Relaxed structures: GeI2 on MoO3

In the stack, the two sheets are strained by up to about 3% to share a cell.

The stack (Ge11I22Mo24O72), relaxed in r2SCAN+rVV10:
129
Lattice="11.0934 0 0 0.4027 15.3536 0 0 0 26.9392" pbc="T T F"
O 2.773 0.128 7.002
O 6.471 0.128 7.002
O 10.169 0.128 7.002
O 2.874 3.966 7.002
O 6.572 3.966 7.001
O 10.27 3.966 7.002
O 2.975 7.804 7.003
O 6.672 7.805 7.003
O 10.371 7.805 7.002
O 3.075 11.643 7.003
O 6.773 11.643 7.003
O 10.471 11.643 7.003
Mo 2.775 0.251 8.668
Mo 6.472 0.251 8.668
Mo 10.172 0.251 8.668
Mo 2.876 4.089 8.668
Mo 6.572 4.089 8.667
Mo 10.272 4.089 8.668
Mo 2.977 7.928 8.669
Mo 6.674 7.928 8.669
Mo 10.372 7.928 8.669
Mo 3.077 11.766 8.669
Mo 6.775 11.766 8.669
Mo 10.473 11.766 8.669
O 2.823 1.997 8.919
O 6.521 1.997 8.919
O 10.219 1.997 8.918
O 2.924 5.836 8.919
O 6.622 5.836 8.919
O 10.32 5.836 8.918
O 3.025 9.674 8.919
O 6.722 9.674 8.919
O 10.42 9.674 8.919
O 3.125 13.513 8.919
O 6.823 13.513 8.918
O 10.521 13.513 8.919
O 0.926 0 9.203
O 4.623 0 9.201
O 8.321 0 9.203
O 1.027 3.839 9.203
O 4.724 3.838 9.201
O 8.422 3.839 9.203
O 1.128 7.677 9.204
O 4.825 7.677 9.203
O 8.523 7.677 9.203
O 1.228 11.516 9.203
O 4.926 11.515 9.203
O 8.623 11.515 9.203
O 2.874 3.829 11.08
O 6.568 3.828 11.077
O 10.27 3.829 11.072
O 2.975 7.668 11.08
O 6.671 7.667 11.083
O 10.37 7.668 11.079
O 3.074 11.506 11.081
O 6.771 11.505 11.081
O 10.47 11.505 11.083
O 3.174 15.344 11.081
O 6.87 15.343 11.075
O 10.571 15.344 11.079
O 0.978 1.841 11.371
O 4.675 1.84 11.368
O 8.373 1.839 11.358
O 1.078 5.681 11.367
O 4.776 5.679 11.372
O 8.473 5.68 11.363
O 1.179 9.519 11.368
O 4.877 9.517 11.369
O 8.574 9.517 11.37
O 1.28 13.357 11.371
O 4.977 13.355 11.365
O 8.675 13.354 11.365
Mo 1.023 3.598 11.608
Mo 4.721 3.596 11.615
Mo 8.419 3.594 11.598
Mo 1.125 7.437 11.61
Mo 4.822 7.435 11.618
Mo 8.52 7.434 11.612
Mo 1.224 11.274 11.617
Mo 4.921 11.272 11.615
Mo 8.619 11.273 11.615
Mo 1.324 15.112 11.616
Mo 5.021 15.109 11.611
Mo 8.718 15.11 11.602
O 1.022 3.725 13.278
O 4.726 3.704 13.287
O 8.429 3.711 13.267
O 4.822 7.55 13.289
O 8.533 7.545 13.283
O 1.135 7.557 13.281
O 1.227 11.387 13.289
O 4.914 11.386 13.286
O 8.614 11.389 13.287
O 1.32 15.23 13.287
O 5.019 15.217 13.283
O 8.703 15.233 13.271
I 5.031 1.119 16.449
I 1.027 2.49 16.449
I 4.12 5.301 16.437
I 11.213 6.679 16.447
I 7.215 8.093 16.446
I 3.226 9.481 16.424
I 10.329 10.875 16.44
I 6.333 12.281 16.437
I 2.335 13.666 16.432
I 8.116 3.904 16.482
I 9.44 15.063 16.467
Ge 0.314 0.181 18.184
Ge 7.4 1.558 18.19
Ge 3.419 2.964 18.184
Ge 10.507 4.358 18.187
Ge 6.502 5.758 18.185
Ge 2.519 7.146 18.179
Ge 9.608 8.544 18.182
Ge 5.608 9.939 18.18
Ge 1.616 11.328 18.177
Ge 8.703 12.743 18.185
Ge 4.698 14.117 18.181
I 2.697 0.63 19.939
I 9.79 2.019 19.941
I 5.788 3.418 19.94
I 1.795 4.819 19.939
I 8.887 6.21 19.938
I 4.886 7.613 19.94
I 0.892 9.004 19.937
I 7.986 10.398 19.936
I 3.992 11.799 19.939
I 11.09 13.186 19.937
I 7.09 14.581 19.941
